Relaxed structures: Pm-3m NbRh3(100) on P-3m1 Mg3Sb2(0001)

6 cells of NbRh3(100) on 5 of Mg3Sb2(0001), with [001] along [1-100]; the film is strained by +2.3% and −1.6% in the plane and −0.2% along its normal. The learned potential PET-MAD placed the film on the substrate, for up to three pairs of terminations. DFT then relaxed up to 6 Å on each side of the interface, with the rest of the substrate held and the rest of the film rigid, and the same atoms of each slab alone.

The interface (60 Mg, 18 Nb, 54 Rh and 40 Sb atoms), relaxed in r2SCAN+rVV10:
172
Lattice="0 7.8965 0 -11.3976 -3.9483 0 0 0 51.2" pbc="T T F"
Mg -9.12 -2.626 6.757
Mg -6.841 1.322 6.757
Mg -2.282 1.322 6.757
Mg -4.561 5.27 6.757
Mg -0.002 5.27 6.757
Sb -6.84 -1.31 7.469
Sb -9.12 2.638 7.469
Sb -4.561 2.638 7.469
Sb -0.002 2.638 7.469
Sb -2.281 6.586 7.469
Mg -11.39 -3.945 9.205
Mg -9.11 0.003 9.205
Mg -4.551 0.003 9.205
Mg -6.831 3.952 9.205
Mg -2.272 3.952 9.205
Sb -9.117 -2.633 10.793
Sb -6.838 1.315 10.793
Sb -2.279 1.315 10.793
Sb -4.558 5.263 10.793
Sb 0.001 5.263 10.793
Mg -6.839 -1.316 11.799
Mg -9.118 2.632 11.799
Mg -4.559 2.632 11.799
Mg 0 2.632 11.799
Mg -2.28 6.58 11.799
Mg -9.118 -2.632 13.717
Mg -6.839 1.316 13.717
Mg -2.28 1.316 13.717
Mg -4.559 5.264 13.717
Mg 0 5.264 13.717
Sb -6.839 -1.316 14.722
Sb -9.118 2.632 14.722
Sb -4.559 2.632 14.722
Sb 0 2.632 14.722
Sb -2.28 6.58 14.722
Mg -9.118 0 16.36
Mg -4.559 0 16.36
Mg 0 0 16.36
Mg -6.839 3.948 16.36
Mg -2.28 3.948 16.36
Sb -9.118 -2.632 17.997
Sb -6.839 1.316 17.997
Sb -2.28 1.316 17.997
Sb -4.559 5.264 17.997
Sb 0 5.264 17.997
Mg -6.839 -1.316 19.002
Mg -9.118 2.632 19.002
Mg -4.559 2.632 19.002
Mg 0 2.632 19.002
Mg -2.28 6.58 19.002
Mg -9.118 -2.632 20.92
Mg -6.839 1.316 20.92
Mg -2.28 1.316 20.92
Mg -4.559 5.264 20.92
Mg 0 5.264 20.92
Sb -6.839 -1.316 21.925
Sb -9.118 2.632 21.925
Sb -4.559 2.632 21.925
Sb 0 2.632 21.925
Sb -2.28 6.58 21.925
Mg -9.118 0 23.563
Mg -4.559 0 23.563
Mg 0 0 23.563
Mg -6.839 3.948 23.563
Mg -2.28 3.948 23.563
Sb -9.118 -2.632 25.2
Sb -6.839 1.316 25.2
Sb -2.28 1.316 25.2
Sb -4.559 5.264 25.2
Sb 0 5.264 25.2
Mg -6.839 -1.316 26.206
Mg -9.118 2.632 26.206
Mg -4.559 2.632 26.206
Mg 0 2.632 26.206
Mg -2.28 6.58 26.206
Mg -9.118 -2.632 28.123
Mg -6.839 1.316 28.123
Mg -2.28 1.316 28.123
Mg -4.559 5.264 28.123
Mg 0 5.264 28.123
Sb -9.12 2.637 29.147
Sb -6.839 -1.349 29.19
Sb -0.004 2.596 29.193
Sb -4.547 2.676 29.233
Sb -2.286 6.622 29.215
Mg -9.126 -0.025 30.46
Mg -4.657 0.082 30.479
Mg -2.183 4.034 30.455
Mg -11.291 3.917 30.777
Mg -6.993 3.923 30.761
Mg -10.779 -1.181 33.025
Mg -7.6 -1.179 33.037
Sb -9.188 4.269 33.008
Mg -3.542 -1.195 33.064
Sb -1.451 0.713 33.099
Sb -5.635 0.884 33.086
Mg -9.193 1.222 33.077
Mg -3.453 2.747 33.068
Sb -5.54 4.658 33.118
Sb -1.363 4.822 33.093
Rh -5.441 -1.184 34.904
Rh -3.51 0.78 34.896
Rh -1.55 2.758 34.904
Rh -3.482 4.727 34.888
Rh -11.041 -3.173 34.982
Rh -11.037 0.775 35.012
Rh -7.352 0.779 35.019
Rh -5.433 2.752 34.964
Rh -7.349 4.723 34.985
Rh -1.563 6.705 34.956
Rh -9.195 -1.195 35.075
Rh -9.195 2.743 35.114
Nb -11.108 -1.195 36.827
Nb -7.282 -1.191 36.827
Nb -3.496 -1.193 36.786
Rh -5.366 0.772 36.836
Rh -1.607 0.786 36.824
Nb -11.098 2.756 36.84
Nb -7.294 2.756 36.844
Nb -3.497 2.758 36.788
Rh -5.385 4.743 36.826
Rh -1.628 4.722 36.833
Rh -9.198 -3.151 36.916
Rh -9.199 0.762 36.912
Rh -11.108 -3.169 38.796
Rh -9.195 -1.198 38.804
Rh -5.387 -1.196 38.787
Rh -11.109 0.776 38.794
Rh -7.284 0.777 38.792
Rh -3.496 0.782 38.772
Rh -9.198 2.75 38.801
Rh -5.383 2.754 38.779
Rh -1.604 2.751 38.785
Rh -7.284 4.727 38.797
Rh -3.496 4.727 38.773
Rh -1.611 6.701 38.782
Rh -9.195 -3.171 40.701
Nb -11.096 -1.196 40.66
Nb -7.297 -1.196 40.66
Nb -3.497 -1.196 40.66
Rh -9.195 0.777 40.701
Rh -5.396 0.777 40.701
Rh -1.597 0.777 40.701
Nb -11.096 2.753 40.66
Nb -7.297 2.753 40.66
Nb -3.497 2.753 40.66
Rh -5.396 4.726 40.701
Rh -1.597 4.726 40.701
Rh -11.096 -3.172 42.648
Rh -9.197 -1.196 42.644
Rh -5.398 -1.196 42.644
Rh -11.096 0.776 42.648
Rh -7.297 0.776 42.648
Rh -3.497 0.776 42.648
Rh -9.197 2.753 42.644
Rh -5.398 2.753 42.644
Rh -1.599 2.753 42.644
Rh -7.297 4.725 42.648
Rh -3.497 4.725 42.648
Rh -1.599 6.701 42.644
Nb -11.093 -1.196 44.448
Nb -7.294 -1.196 44.448
Nb -3.495 -1.196 44.448
Nb -11.093 2.752 44.448
Nb -7.294 2.752 44.448
Nb -3.495 2.752 44.448
Rh -9.195 -3.171 44.501
Rh -9.195 0.778 44.501
Rh -5.396 0.778 44.501
Rh -1.597 0.778 44.501
Rh -5.396 4.726 44.501
Rh -1.597 4.726 44.501

The strained slab of Pm-3m NbRh3(100) alone (18 Nb and 54 Rh atoms), relaxed in r2SCAN+rVV10:
72
Lattice="0 7.8965 0 -11.3976 -3.9483 0 0 0 23.04" pbc="T T F"
Rh -11.098 -3.151 6.768
Rh -9.199 -1.177 6.774
Rh -5.4 -1.177 6.774
Rh -11.098 0.797 6.768
Rh -7.299 0.797 6.768
Rh -3.5 0.797 6.768
Rh -9.199 2.771 6.774
Rh -5.4 2.771 6.774
Rh -1.6 2.771 6.774
Rh -7.299 4.746 6.768
Rh -3.5 4.746 6.768
Rh -1.6 6.72 6.774
Nb -11.098 -1.177 8.509
Nb -7.299 -1.177 8.509
Nb -3.5 -1.177 8.509
Nb -11.098 2.771 8.509
Nb -7.299 2.771 8.509
Nb -3.5 2.771 8.509
Rh -9.199 -3.151 8.608
Rh -9.199 0.797 8.608
Rh -5.4 0.797 8.608
Rh -1.6 0.797 8.608
Rh -5.4 4.746 8.608
Rh -1.6 4.746 8.608
Rh -11.098 -3.151 10.529
Rh -9.199 -1.177 10.525
Rh -5.4 -1.177 10.525
Rh -11.098 0.797 10.529
Rh -7.299 0.797 10.529
Rh -3.5 0.797 10.529
Rh -9.199 2.771 10.525
Rh -5.4 2.771 10.525
Rh -1.6 2.771 10.525
Rh -7.299 4.745 10.529
Rh -3.5 4.745 10.529
Rh -1.6 6.72 10.525
Rh -9.198 -3.151 12.438
Nb -11.099 -1.176 12.397
Nb -7.3 -1.176 12.397
Nb -3.5 -1.176 12.397
Rh -9.198 0.797 12.438
Rh -5.399 0.797 12.438
Rh -1.6 0.797 12.438
Nb -11.099 2.772 12.397
Nb -7.3 2.772 12.397
Nb -3.5 2.772 12.397
Rh -5.399 4.745 12.438
Rh -1.6 4.745 12.438
Rh -11.099 -3.152 14.385
Rh -9.2 -1.176 14.381
Rh -5.401 -1.176 14.381
Rh -11.099 0.796 14.385
Rh -7.3 0.796 14.385
Rh -3.501 0.796 14.385
Rh -9.2 2.772 14.381
Rh -5.401 2.772 14.381
Rh -1.602 2.772 14.381
Rh -7.3 4.744 14.385
Rh -3.501 4.744 14.385
Rh -1.602 6.72 14.381
Rh -9.198 -3.151 16.239
Nb -11.096 -1.177 16.185
Nb -7.297 -1.177 16.185
Nb -3.498 -1.177 16.185
Rh -9.198 0.797 16.239
Rh -5.399 0.797 16.239
Rh -1.6 0.797 16.239
Nb -11.096 2.772 16.185
Nb -7.297 2.772 16.185
Nb -3.498 2.772 16.185
Rh -5.399 4.745 16.239
Rh -1.6 4.745 16.239

The interface (60 Mg, 18 Nb, 54 Rh and 40 Sb atoms), relaxed in r2SCAN+rVV10:
172
Lattice="0 7.8965 0 -11.3976 -3.9483 0 0 0 51.2" pbc="T T F"
Mg -9.12 -2.626 6.685
Mg -6.841 1.322 6.685
Mg -2.282 1.322 6.685
Mg -4.561 5.27 6.685
Mg -0.002 5.27 6.685
Sb -6.84 -1.31 7.397
Sb -9.12 2.638 7.397
Sb -4.561 2.638 7.397
Sb -0.002 2.638 7.397
Sb -2.281 6.586 7.397
Mg -11.39 -3.945 9.134
Mg -9.11 0.003 9.134
Mg -4.551 0.003 9.134
Mg -6.831 3.952 9.134
Mg -2.272 3.952 9.134
Sb -9.117 -2.633 10.722
Sb -6.838 1.315 10.722
Sb -2.279 1.315 10.722
Sb -4.558 5.263 10.722
Sb 0.001 5.263 10.722
Mg -6.839 -1.316 11.728
Mg -9.118 2.632 11.728
Mg -4.559 2.632 11.728
Mg 0 2.632 11.728
Mg -2.28 6.58 11.728
Mg -9.118 -2.632 13.645
Mg -6.839 1.316 13.645
Mg -2.28 1.316 13.645
Mg -4.559 5.264 13.645
Mg 0 5.264 13.645
Sb -6.839 -1.316 14.651
Sb -9.118 2.632 14.651
Sb -4.559 2.632 14.651
Sb 0 2.632 14.651
Sb -2.28 6.58 14.651
Mg -9.118 0 16.288
Mg -4.559 0 16.288
Mg 0 0 16.288
Mg -6.839 3.948 16.288
Mg -2.28 3.948 16.288
Sb -9.118 -2.632 17.926
Sb -6.839 1.316 17.926
Sb -2.28 1.316 17.926
Sb -4.559 5.264 17.926
Sb 0 5.264 17.926
Mg -6.839 -1.316 18.931
Mg -9.118 2.632 18.931
Mg -4.559 2.632 18.931
Mg 0 2.632 18.931
Mg -2.28 6.58 18.931
Mg -9.118 -2.632 20.849
Mg -6.839 1.316 20.849
Mg -2.28 1.316 20.849
Mg -4.559 5.264 20.849
Mg 0 5.264 20.849
Sb -6.839 -1.316 21.854
Sb -9.118 2.632 21.854
Sb -4.559 2.632 21.854
Sb 0 2.632 21.854
Sb -2.28 6.58 21.854
Mg -9.118 0 23.491
Mg -4.559 0 23.491
Mg 0 0 23.491
Mg -6.839 3.948 23.491
Mg -2.28 3.948 23.491
Sb -9.118 -2.632 25.129
Sb -6.839 1.316 25.129
Sb -2.28 1.316 25.129
Sb -4.559 5.264 25.129
Sb 0 5.264 25.129
Mg -6.839 -1.316 26.134
Mg -9.118 2.632 26.134
Mg -4.559 2.632 26.134
Mg 0 2.632 26.134
Mg -2.28 6.58 26.134
Mg -9.118 -2.632 28.052
Mg -6.839 1.316 28.052
Mg -2.28 1.316 28.052
Mg -4.559 5.264 28.052
Mg 0 5.264 28.052
Sb -6.852 -1.283 29.108
Sb -9.103 2.598 29.143
Sb -0.002 2.632 29.073
Sb -4.55 2.663 29.112
Sb -2.298 6.544 29.146
Mg -0.003 7.864 30.333
Mg -4.539 0.086 30.424
Mg -6.862 4.043 30.424
Mg -9.218 -0.12 30.71
Mg -2.195 3.818 30.718
Mg -9.763 2.686 32.83
Mg -1.678 6.631 32.819
Mg -5.667 -1.233 32.916
Mg -5.77 2.709 32.919
Sb -0.021 4.215 32.915
Sb -7.739 0.68 33.034
Sb -3.546 0.867 33.016
Mg -0.029 1.154 32.993
Sb -3.703 4.628 33.033
Sb -7.88 4.803 33.019
Rh -5.696 0.745 34.963
Rh -9.573 0.758 35.046
Rh -5.747 4.691 34.962
Rh -1.868 4.709 35.042
Rh -9.613 -3.218 35.058
Rh -1.828 0.731 35.06
Nb -7.672 -1.236 35.217
Nb -3.77 -1.211 35.203
Nb -7.67 2.735 35.204
Nb -3.771 2.715 35.22
Nb -0.022 2.727 35.333
Nb -0.023 6.671 35.276
Rh -5.719 -1.232 36.941
Rh -7.614 0.745 36.94
Rh -5.723 2.719 36.941
Rh -3.826 4.696 36.939
Rh -9.497 -1.23 37.006
Rh -3.839 0.734 36.963
Rh -0.022 0.719 37.025
Rh -9.508 2.718 37.02
Rh -1.945 2.715 37.004
Rh -7.605 4.686 36.966
Rh -0.022 4.705 37.02
Rh -1.936 6.663 37.022
Rh -9.502 -3.204 38.948
Rh -9.503 0.74 38.943
Rh -5.728 0.745 38.916
Rh -1.941 0.744 38.947
Rh -5.714 4.691 38.916
Rh -1.939 4.688 38.943
Nb -7.606 -1.231 39
Nb -3.835 -1.232 38.993
Nb -7.608 2.716 38.99
Nb -3.838 2.718 38.996
Nb -0.022 2.716 39.013
Nb -0.023 6.665 39.014
Rh -9.521 -1.232 40.853
Rh -5.722 -1.232 40.853
Rh -7.62 0.741 40.865
Rh -3.821 0.741 40.865
Rh -0.022 0.741 40.865
Rh -9.521 2.716 40.853
Rh -5.722 2.716 40.853
Rh -1.923 2.716 40.853
Rh -7.62 4.69 40.865
Rh -3.821 4.69 40.865
Rh -0.022 4.69 40.865
Rh -1.923 6.665 40.853
Rh -9.52 -3.207 42.79
Nb -7.62 -1.231 42.834
Nb -3.821 -1.231 42.834
Rh -9.52 0.742 42.79
Rh -5.721 0.741 42.79
Rh -1.922 0.742 42.79
Nb -7.62 2.717 42.834
Nb -3.821 2.717 42.834
Nb -0.022 2.717 42.834
Rh -5.721 4.69 42.79
Rh -1.922 4.69 42.79
Nb -0.022 6.665 42.834
Rh -9.518 -1.234 44.574
Rh -5.719 -1.234 44.574
Rh -7.619 0.742 44.593
Rh -3.82 0.742 44.593
Rh -0.021 0.742 44.593
Rh -9.518 2.714 44.574
Rh -5.719 2.714 44.574
Rh -1.92 2.714 44.574
Rh -7.619 4.691 44.593
Rh -3.82 4.691 44.593
Rh -0.021 4.691 44.593
Rh -1.92 6.662 44.574

The strained slab of Pm-3m NbRh3(100) alone (18 Nb and 54 Rh atoms), relaxed in r2SCAN+rVV10:
72
Lattice="0 7.8965 0 -11.3976 -3.9483 0 0 0 23.04" pbc="T T F"
Rh -9.527 -3.218 6.734
Rh -9.527 0.73 6.734
Rh -5.728 0.73 6.734
Rh -1.929 0.73 6.734
Rh -5.728 4.678 6.734
Rh -1.929 4.679 6.734
Nb -7.627 -1.244 6.886
Nb -3.828 -1.244 6.886
Nb -7.627 2.704 6.886
Nb -3.828 2.704 6.886
Nb -0.028 2.704 6.886
Nb -0.028 6.652 6.886
Rh -9.527 -1.244 8.639
Rh -5.728 -1.244 8.639
Rh -7.627 0.73 8.635
Rh -3.828 0.73 8.635
Rh -0.029 0.73 8.635
Rh -9.527 2.704 8.639
Rh -5.728 2.704 8.639
Rh -1.928 2.704 8.639
Rh -7.627 4.678 8.635
Rh -3.828 4.678 8.635
Rh -0.029 4.678 8.635
Rh -1.928 6.652 8.639
Rh -9.526 -3.219 10.59
Nb -7.627 -1.244 10.635
Nb -3.828 -1.244 10.635
Rh -9.526 0.73 10.59
Rh -5.727 0.73 10.59
Rh -1.928 0.73 10.59
Nb -7.627 2.704 10.635
Nb -3.828 2.704 10.635
Nb -0.029 2.704 10.635
Rh -5.727 4.678 10.59
Rh -1.928 4.678 10.59
Nb -0.029 6.652 10.635
Rh -9.527 -1.244 12.499
Rh -5.728 -1.244 12.499
Rh -7.626 0.729 12.51
Rh -3.827 0.729 12.51
Rh -0.028 0.729 12.51
Rh -9.527 2.704 12.499
Rh -5.728 2.704 12.499
Rh -1.929 2.704 12.499
Rh -7.626 4.678 12.51
Rh -3.827 4.678 12.51
Rh -0.028 4.678 12.51
Rh -1.929 6.652 12.499
Rh -9.527 -3.219 14.435
Rh -9.527 0.729 14.435
Rh -5.727 0.73 14.435
Rh -1.928 0.73 14.435
Rh -5.727 4.678 14.435
Rh -1.928 4.678 14.435
Nb -7.627 -1.243 14.479
Nb -3.828 -1.243 14.479
Nb -7.627 2.705 14.479
Nb -3.828 2.705 14.479
Nb -0.028 2.705 14.479
Nb -0.028 6.653 14.479
Rh -9.524 -1.246 16.219
Rh -5.725 -1.246 16.219
Rh -7.626 0.73 16.238
Rh -3.826 0.73 16.238
Rh -0.027 0.73 16.238
Rh -9.524 2.702 16.219
Rh -5.725 2.702 16.219
Rh -1.926 2.702 16.219
Rh -7.626 4.679 16.238
Rh -3.826 4.678 16.238
Rh -0.027 4.678 16.238
Rh -1.926 6.65 16.219
